Relaxed structures: amorphous Si90Sr10 oxynitride with 6% N

A learned potential made each cell by melting and quenching, and DFT then relaxed it at 0 K.

A cell of the glass, with its volume free (N4O62Si32Sr4), relaxed in r2SCAN+rVV10:
102
Lattice="11.2402 0 0 0 11.2402 0 0 0 11.2402" pbc="T T T"
N 9.98 6.466 0.002
Si 3.095 5.82 0.051
O 4.676 9.735 0.094
Si 5.67 11.136 0.131
O 1.479 5.722 0.153
Sr 7.343 5.724 0.195
Si 0.93 1.068 0.431
O 6.939 1.237 0.377
O 0.287 11.03 1.163
O 3.698 5.077 1.33
Si 0.787 9.481 1.292
O 10.602 3.853 1.371
O 1.681 2.045 1.454
Si 10.036 7.17 1.487
O 10.745 8.614 1.696
O 5.779 11.009 1.809
O 8.451 7.318 1.913
O 2.003 9.351 2.349
O 6.635 4.64 2.53
Si 11.162 4.681 2.648
O 10.68 6.213 2.649
Sr 5.947 2.194 2.747
O 3.245 0.417 2.772
O 1.495 4.647 2.807
Si 3.123 4.598 2.778
Si 2.451 1.858 2.924
O 6.766 8.884 2.983
N 3.591 3.051 3.187
Si 5.795 10.141 3.167
Si 7.944 7.872 3.348
Si 2.87 10.209 3.43
O 3.574 5.913 3.669
O 10.456 3.965 3.917
N 4.36 9.516 3.889
O 1.245 1.564 4.005
Si 6.856 5.1 4.039
O 9.163 8.628 4.06
O 6.353 0.037 4.211
O 7.424 6.623 4.233
O 10.776 10.731 4.404
O 7.844 4.022 4.763
O 2.021 10.443 4.773
Si 0.839 0.315 5.005
O 5.561 5.011 5.065
Si 4.255 5.959 5.111
Si 9.754 9.709 5.111
O 7.479 1.565 5.513
Si 10.412 4.292 5.472
Si 4.764 9.025 5.49
O 4.774 7.398 5.649
O 8.571 10.575 5.745
O 9.869 5.809 5.804
Si 7.05 11.143 5.761
O 6.267 9.496 5.888
Si 7.981 2.976 5.992
O 0.688 4.158 6.083
O 3.115 5.486 6.151
O 9.61 3.143 6.321
N 10.333 8.749 6.421
O 0.637 0.755 6.508
O 3.746 9.57 6.616
Si 10.471 7.037 6.681
Si 1.679 5.251 6.78
O 0.805 6.612 6.856
O 7.241 3.456 7.309
O 6.666 0.169 7.39
O 4.743 3.893 7.965
Si 9.727 8.909 8.048
Sr 0.334 2.297 8.096
O 9.505 7.236 8.06
Sr 6.681 7.575 8.071
O 2.028 4.44 8.15
Si 3.488 9.637 8.191
O 8.334 9.667 8.399
Si 6.302 3.997 8.483
O 2.014 9.108 8.529
Si 7.441 11.031 8.743
O 3.673 11.166 8.686
Si 3.412 3.925 8.865
O 4.536 8.62 8.93
O 6.745 5.43 8.968
O 10.777 9.379 9.17
O 8.334 1.07 9.291
O 2.976 2.413 9.264
O 0.705 7.002 9.391
Si 0.919 8.604 9.578
O 6.438 2.943 9.732
Si 3.332 0.94 9.888
O 10.977 4.378 9.964
O 6.481 10.644 9.97
O 3.682 4.93 10.066
Si 7.612 2.058 10.408
O 1.895 0.502 10.497
Si 0.113 5.949 10.5
O 6.267 7.649 10.551
Si 4.834 8.326 10.574
O 11.048 1.939 10.83
O 8.732 3.166 10.902
O 4.499 1.02 10.981
Si 10.335 3.383 11.115
O 3.644 7.322 11.093
O 1.308 8.968 11.087

A cell of the glass, with its volume free (N4O61Si32Sr3), relaxed in r2SCAN+rVV10:
100
Lattice="11.3251 0 0 0 11.3251 0 0 0 11.3251" pbc="T T T"
O 11.093 1.375 0.032
O 3.347 10.827 0.1
O 0.502 7.308 0.247
O 10.188 10.283 0.239
O 5.853 0.876 0.333
Si 6.366 4.447 0.297
O 3.183 6.605 0.313
Si 10.271 6.957 0.387
O 7.546 10.156 0.599
O 8.363 1.292 0.738
Si 8.678 2.85 0.964
Si 10.924 0.116 1.066
Si 7.14 0.305 1.123
O 5.302 5.234 1.186
O 2.368 8.751 1.261
O 7.304 3.645 1.41
Si 2.535 10.341 1.385
O 1.07 10.983 1.461
Si 4.122 6.312 1.618
O 9.889 6.616 1.947
O 5.069 7.591 2.041
O 9.757 2.988 2.188
O 7.744 8.169 2.411
N 10.149 0.325 2.593
O 6.962 0.393 2.73
O 3.074 2.258 2.745
O 3.274 10.809 2.722
O 3.363 5.643 2.846
Si 9.224 7.705 2.964
Si 6.219 8.183 2.997
O 10.361 8.914 3.016
Si 10.021 1.855 3.329
Sr 4.982 3.666 3.364
O 5.67 9.641 3.412
Si 3.32 0.907 3.538
Si 10.218 10.37 3.75
Sr 1.742 4.238 3.981
Si 6.065 11.107 3.958
O 4.865 0.849 4.126
O 0.103 2.14 4.143
O 8.824 1.828 4.423
O 8.911 7.055 4.411
O 6.31 7.368 4.409
O 8.829 10.118 4.504
O 2.283 0.667 4.776
O 11.254 10.912 4.903
O 6.882 3.592 4.995
Si 0.771 0.97 5.161
O 3.439 3.167 5.32
O 4.954 5.38 5.29
Si 7.6 7.162 5.405
O 6.715 10.91 5.444
O 1.363 6.2 5.502
Si 8.115 2.691 5.583
Sr 3.596 7.294 5.605
Si 8.034 10.066 5.902
Si 6.109 4.696 6.101
O 9.205 3.694 6.216
O 7.704 8.526 6.277
N 7.456 5.781 6.402
O 0.676 1.621 6.633
O 10.147 6.084 6.602
O 7.505 1.777 6.767
Si 3.974 2.821 6.771
Si 0.44 5.866 6.756
O 4.737 1.348 7.025
O 0.601 4.259 7.029
Si 8.932 5.11 6.98
O 8.989 10.618 7.071
N 5.495 3.635 7.303
O 1.981 9.02 7.382
Si 6.122 2.03 7.587
Si 1.117 2.862 7.626
O 2.718 2.909 7.816
O 4.338 7.95 7.784
O 0.735 6.757 8.085
Si 0.938 8.323 8.449
Si 3.294 8.898 8.464
O 10.846 9.122 8.468
Si 9.732 10.32 8.477
O 8.834 4.765 8.557
O 3.788 10.396 8.884
O 10.39 0.377 8.966
O 6.444 1.578 9.116
O 0.405 2.617 9.065
O 8.568 9.892 9.521
O 1.567 0.342 9.671
N 2.113 8.384 9.738
Si 0.191 1.188 9.784
Si 3.138 0.095 9.945
O 3.941 1.496 9.948
Si 8.828 4.839 10.147
Si 5.451 1.801 10.384
O 7.361 5.327 10.699
O 10.031 5.737 10.701
O 5.55 3.358 10.783
O 9.104 3.395 10.839
Si 8.813 9.589 11.084
Si 2.054 7.756 11.323
O 9.139 8.033 11.278

A cell of the glass, with its volume free (N4O62Si32Sr4), relaxed in r2SCAN+rVV10:
102
Lattice="11.3664 0 0 0 11.3664 0 0 0 11.3664" pbc="T T T"
Si 10.11 6.174 0.018
Si 8.336 8.594 0.361
O 10.348 2.364 0.646
Si 1.691 10.757 0.741
O 6.239 3.676 0.774
O 3.767 2.867 0.932
O 4.53 7.259 0.952
O 6.862 8.495 0.989
Si 5.261 8.737 1.021
O 0.044 10.572 0.953
O 1.996 0.938 1.173
O 10.566 6.108 1.544
O 9.265 9.2 1.532
Sr 1.24 7.497 1.562
O 2.38 9.759 1.838
Si 2.961 1.926 1.971
Si 10.247 10.384 2.023
Si 9.7 2.069 2.109
O 8.465 3.213 2.092
O 9.441 0.429 2.246
Si 6.866 3.393 2.231
O 4.776 9.535 2.296
O 4.052 1.073 2.813
O 6.429 2.019 2.909
O 2.085 2.882 2.949
O 6.443 4.649 3.215
Si 3.433 9.458 3.293
O 10.981 9.669 3.324
O 10.498 2.519 3.397
N 1.668 5.574 3.523
O 2.619 8.022 3.455
Sr 10.3 4.962 3.552
Si 5.338 1.221 3.782
O 4.29 6.101 3.798
Si 1.967 4.027 4.086
Si 2.781 6.613 4.242
O 2.682 10.621 4.198
O 6.025 11.204 4.237
Si 5.648 5.513 4.32
O 4.533 9.058 4.632
Si 11.061 9.566 4.934
O 4.967 2.08 5.088
O 0.623 3.736 5.102
O 3.228 3.944 5.136
Si 5.626 10.015 5.282
O 9.524 9.637 5.42
O 8.621 4.563 5.49
O 0.458 10.903 5.463
Si 2.101 11.288 5.533
Sr 10.743 1.608 5.626
O 0.439 8.33 5.618
N 6.22 5.978 5.725
N 2.292 1.518 5.791
O 6.981 9.265 5.774
Si 3.61 2.522 5.901
O 2.578 6.871 5.851
O 8.624 7.223 6.139
Si 7.749 5.849 6.26
Si 8.426 8.833 6.298
O 0.176 5.949 6.404
Si 0.407 4.39 6.578
Si 1.188 7.251 6.635
O 5.049 10.775 6.607
Si 8.793 3.843 6.995
O 2.437 10.482 6.95
O 8.331 2.306 7.201
O 10.404 3.716 7.155
O 4.211 2.856 7.398
O 1.517 3.812 7.557
O 8.025 5.077 7.728
Si 3.88 10.666 7.7
O 8.774 9.246 7.84
O 10.293 0.66 7.957
N 1.221 7.633 8.246
Si 8.933 1.326 8.448
O 3.901 9.313 8.559
O 4.002 0.574 8.685
Sr 0.544 10.175 8.729
O 7.811 0.186 8.785
Si 4.05 2.181 8.854
O 6.442 9.259 8.866
Si 7.875 9.952 9.004
Si 1.45 3.628 9.173
Si 5.053 8.83 9.543
O 2.674 2.683 9.555
Si 1.287 6.754 9.643
O 9.005 2.363 9.715
O 1.457 5.136 9.689
O 4.98 7.218 9.718
O 0.15 2.903 9.755
O 5.148 2.666 9.961
O 8.493 9.617 10.462
Si 10.153 3.11 10.589
O 11.318 7.008 10.6
O 1.881 10.391 10.585
O 9.836 4.703 10.733
O 2.53 7.085 10.723
O 4.273 4.992 10.917
Si 4.081 6.575 10.907
O 4.917 9.518 11.002
O 8.784 7.116 11.242
Si 4.848 3.528 11.313

A cell of the glass, with its volume free (N4O61Si32Sr3), relaxed in r2SCAN+rVV10:
100
Lattice="11.1873 0 0 0 11.1873 0 0 0 11.1873" pbc="T T T"
N 7.905 8.211 0.362
Si 3.732 1.223 0.534
N 7.616 2.556 0.538
O 4.084 10.802 0.489
O 5.251 7.646 0.713
N 2.109 4.053 0.784
Si 9.568 8.143 0.81
O 7.263 10.732 0.956
O 4.886 2.233 1.072
Si 2.517 10.453 1.082
Si 0.493 4.228 1.152
O 10.08 9.593 1.296
Si 6.695 7.696 1.506
O 2.493 0.89 1.62
O 10.988 2.837 1.622
O 2.31 9.165 1.92
Si 7.909 3.224 1.986
O 8.853 4.596 1.977
Sr 2.912 6.881 1.991
O 9.615 7.16 2.082
O 6.886 6.299 2.245
O 0.188 5.255 2.448
Si 7.088 10.37 2.538
Si 9.797 5.676 2.644
O 6.532 8.84 2.637
O 10.78 0.5 2.7
O 6.541 3.721 2.807
Si 10.074 10.253 2.778
Si 10.373 2.045 2.897
O 8.78 2.257 3.002
Sr 3.593 3.2 3.022
O 4.564 5.414 3.215
Si 6.146 5.238 3.253
O 8.535 10.407 3.277
O 6.009 0.064 3.388
O 10.902 9.336 3.804
O 1.597 7.385 3.943
O 10.993 2.529 4.327
O 9.542 5.81 4.264
Si 1.119 8.818 4.417
O 2.27 9.954 4.402
O 2.213 1.427 4.69
O 1.954 3.987 4.696
O 6.892 5.417 4.711
Si 5.787 11.114 5.004
Si 1.214 2.645 5.125
Si 8.247 6.084 5.247
Si 2.625 0.001 5.351
O 4.236 0.096 5.448
Sr 0.668 5.858 5.382
O 8.011 7.669 5.393
O 6.314 9.668 5.484
O 6.674 1.112 5.668
O 0.711 8.603 6.051
Si 7.028 8.53 6.357
O 8.787 5.499 6.649
O 0.939 2.512 6.729
O 1.69 10.972 6.677
O 5.856 7.548 6.94
Si 0.779 9.728 7.239
Si 7.011 1.162 7.253
O 7.991 9.141 7.506
O 8.486 0.573 7.594
O 1.361 4.912 7.608
O 5.643 4.977 7.721
O 6.844 2.664 7.769
O 3.48 6.512 7.778
O 10.481 10.111 7.766
O 5.941 0.119 7.882
O 10.181 3.717 7.925
Si 5.126 6.491 7.924
Si 0.589 3.468 7.972
Si 9.211 4.998 8.127
Si 8.921 10.301 8.169
O 1.602 9.127 8.484
Si 6.498 3.961 8.668
Si 2.405 5.658 8.653
O 10.107 6.157 8.814
O 7.914 4.692 9.004
O 3.722 10.677 8.977
Si 5.288 10.962 9.321
O 1.068 3.061 9.446
O 5.472 6.906 9.445
O 3.177 4.522 9.491
Si 2.598 9.681 9.618
O 1.415 6.481 9.651
O 8.635 10.237 9.785
O 5.733 3.572 10.022
N 5.988 9.543 10.004
Si 11.05 6.299 10.126
O 5.751 1.028 10.227
O 3.453 8.403 10.195
O 3.137 1.974 10.418
Si 2.379 3.414 10.426
Si 5.048 8.166 10.361
Si 7.481 9.751 10.835
O 1.733 10.353 10.809
O 10.602 7.657 10.862
Si 6.145 2.382 11.1
O 10.884 5.018 11.105

A cell of the glass, with its volume free (N4O62Si32Sr4), relaxed in r2SCAN+rVV10:
102
Lattice="11.1255 0 0 0 11.1255 0 0 0 11.1255" pbc="T T T"
Si 10.348 6.857 0.032
O 9.174 1.079 0.109
O 5.66 6.302 0.148
O 3.28 1.966 0.281
Si 5.285 7.915 0.272
O 9.14 6.056 0.777
O 0.622 6.58 0.79
Si 8.986 4.395 0.951
O 7.409 4.198 1.114
O 10.886 10.504 1.108
O 0.652 2.675 1.197
Si 9.627 0.341 1.481
O 5.176 3.075 1.719
Si 3.749 2.397 1.8
O 5.251 8.145 1.908
O 8.334 10.657 2.021
O 7.236 1.878 2.338
Si 6.634 3.396 2.339
O 9.749 3.914 2.285
O 2.848 3.637 2.375
Si 0.836 6.863 2.421
Si 10.886 2.708 2.484
O 5.848 10.671 2.632
O 10.035 1.33 2.672
Sr 7.19 6.693 2.666
O 2.113 7.764 2.703
O 3.639 1.124 2.771
Si 7.228 0.364 2.884
O 1.003 5.331 2.919
O 10.573 7.672 2.858
Si 5.275 9.222 3.13
Si 1.832 4.098 3.579
N 6.77 4.449 3.632
O 3.664 9.686 3.559
N 0.7 2.881 3.977
Si 3.495 0.181 4.078
Si 10.588 8.732 4.148
O 6.234 8.521 4.191
O 9.52 9.928 4.224
Si 2.391 8.26 4.338
O 0.966 9.293 4.296
O 3.747 7.151 4.453
N 7.539 0.558 4.581
O 2.08 0.599 4.736
O 2.695 4.557 4.857
O 4.761 0.281 5.099
O 1.407 6.98 5.069
Si 9.112 0.059 5.196
Si 0.843 1.614 5.155
O 5.597 2.632 5.151
Si 6.197 4.157 5.17
O 10.492 0.949 5.297
Si 3.548 5.828 5.367
O 10.084 7.741 5.379
Si 6.117 1.139 5.461
O 5.069 5.288 5.583
O 2.916 9.021 5.83
Si 0.269 7.246 6.178
Sr 5.614 7.871 6.417
O 7.159 4.223 6.48
O 1.322 2.093 6.689
O 8.808 10.815 6.748
O 3.139 6.323 6.87
O 6.498 1.006 7.023
O 0.025 5.928 7.076
O 0.695 8.438 7.204
Si 2.108 9.269 7.197
O 1.803 10.809 7.514
O 7.454 6.618 7.62
O 6.677 9.522 7.617
Si 7.399 10.92 7.6
Si 1.949 1.242 7.92
Si 7.453 5.042 7.86
O 8.917 4.412 8.268
Si 3.178 6.842 8.39
O 3.489 1.558 8.502
N 3.014 8.562 8.483
Si 0.391 5.668 8.605
O 9.797 1.943 8.828
O 4.643 6.489 8.927
O 0.269 4.084 8.957
O 7.894 0.134 9.123
O 1.887 6.091 9.096
Si 9.856 3.511 9.175
O 6.504 4.702 9.168
Sr 8.049 8.338 9.174
O 1.401 1.355 9.515
O 10.47 6.438 9.597
O 10.321 10.504 9.61
Si 9.306 0.666 9.684
Si 2.985 1.15 10.049
Si 5.224 5.323 9.982
Si 2.892 9.195 10.08
O 3.373 10.724 10.299
O 4.062 4.351 10.358
O 1.316 9.144 10.521
O 9.579 3.774 10.736
O 6.403 8.764 10.711
Si 10.986 9.689 10.847
O 3.715 8.175 10.999
Sr 1.889 4.26 11.117
O 9.952 8.417 11.065

A cell of the glass, with its volume free (N4O61Si32Sr3), relaxed in r2SCAN+rVV10:
100
Lattice="11.2825 0 0 0 11.2825 0 0 0 11.2825" pbc="T T T"
O 3.929 3.133 0.092
O 10.21 0.849 0.225
Si 10.557 5.52 0.244
O 6.491 4.077 0.264
O 9.905 6.957 0.369
O 7.779 11.065 0.359
O 9.947 9.572 0.606
O 1.509 0.509 0.684
Si 8.944 8.247 0.653
O 1.742 9.108 0.663
O 9.735 4.243 0.829
O 5.399 7.054 0.821
Si 6.392 0.379 0.908
Sr 1.908 3.239 0.988
Si 9.293 11.008 0.953
O 0.588 5.585 1.299
O 6.723 1.821 1.515
Si 1.824 10.447 1.555
Si 6.573 3.411 1.719
O 8.165 8.212 1.998
O 5.801 10.801 2.161
Si 9.412 4.121 2.433
O 3.21 10.622 2.372
O 9.235 0.03 2.534
O 5.204 3.721 2.511
O 7.828 3.934 2.603
O 0.639 10.268 2.613
Si 0.19 6.036 2.882
Sr 6.077 7.813 2.877
O 10.325 2.911 3.045
O 9.933 5.539 3.071
O 0.341 7.62 3.139
Si 4.537 11.12 3.149
O 4.4 1.405 3.547
Si 0.361 9.126 3.715
Si 4.513 3.04 3.791
O 2.936 3.46 3.78
O 1.123 5.192 3.865
Si 9.382 10.912 4.083
O 10.278 9.597 4.401
N 5.093 10.194 4.493
O 5.49 6.315 4.585
O 7.953 10.332 4.601
Si 10.461 2.516 4.664
Si 1.733 3.987 4.801
O 1.56 9.331 4.779
O 9.949 0.949 4.855
O 6.731 1.271 4.948
N 5.446 3.557 5.134
Si 6.589 10.963 5.093
N 0.699 2.773 5.319
O 9.321 3.509 5.303
Si 5.797 5.222 5.651
Si 6.218 2.358 6.047
O 2.466 4.727 6.047
O 7.397 5.218 6.148
Si 4.737 9.866 6.169
Si 1.865 9.404 6.343
Si 8.445 4.048 6.546
O 3.207 10.327 6.518
O 6.125 10.655 6.613
O 2.033 7.876 6.801
O 5.101 1.734 7.041
O 7.473 2.806 6.969
O 4.877 5.292 7.048
O 4.963 8.485 6.989
O 0.719 10.131 7.266
Si 3.364 4.874 7.379
O 9.512 4.409 7.735
O 0.103 6.332 7.7
Sr 1.256 1.739 7.764
O 7.431 8.627 8.014
O 3.274 3.342 8.056
Si 1.504 7.058 8.1
Si 4.487 2.28 8.421
O 2.592 5.9 8.377
Si 5.854 8.705 8.365
Si 10.188 5.638 8.548
O 9.922 9.197 8.664
O 9.031 6.709 8.784
Si 0.183 9.611 8.762
O 3.725 0.961 9.027
Si 8.63 8.251 9.016
O 5.517 10.185 8.971
N 1.21 8.319 9.288
O 5.585 2.958 9.352
O 5.448 7.628 9.442
O 0.414 10.963 9.627
Si 4.441 10.991 9.829
O 10.874 5.184 9.971
O 0.807 2.217 10.138
O 4.719 5.318 10.102
O 3.239 9.978 10.146
O 8.116 8.412 10.526
Si 2.374 8.651 10.526
Si 5.129 3.871 10.658
Si 4.776 6.83 10.691
O 3.196 7.313 10.699
Si 0.374 0.842 10.788
O 5.213 0.347 11.09
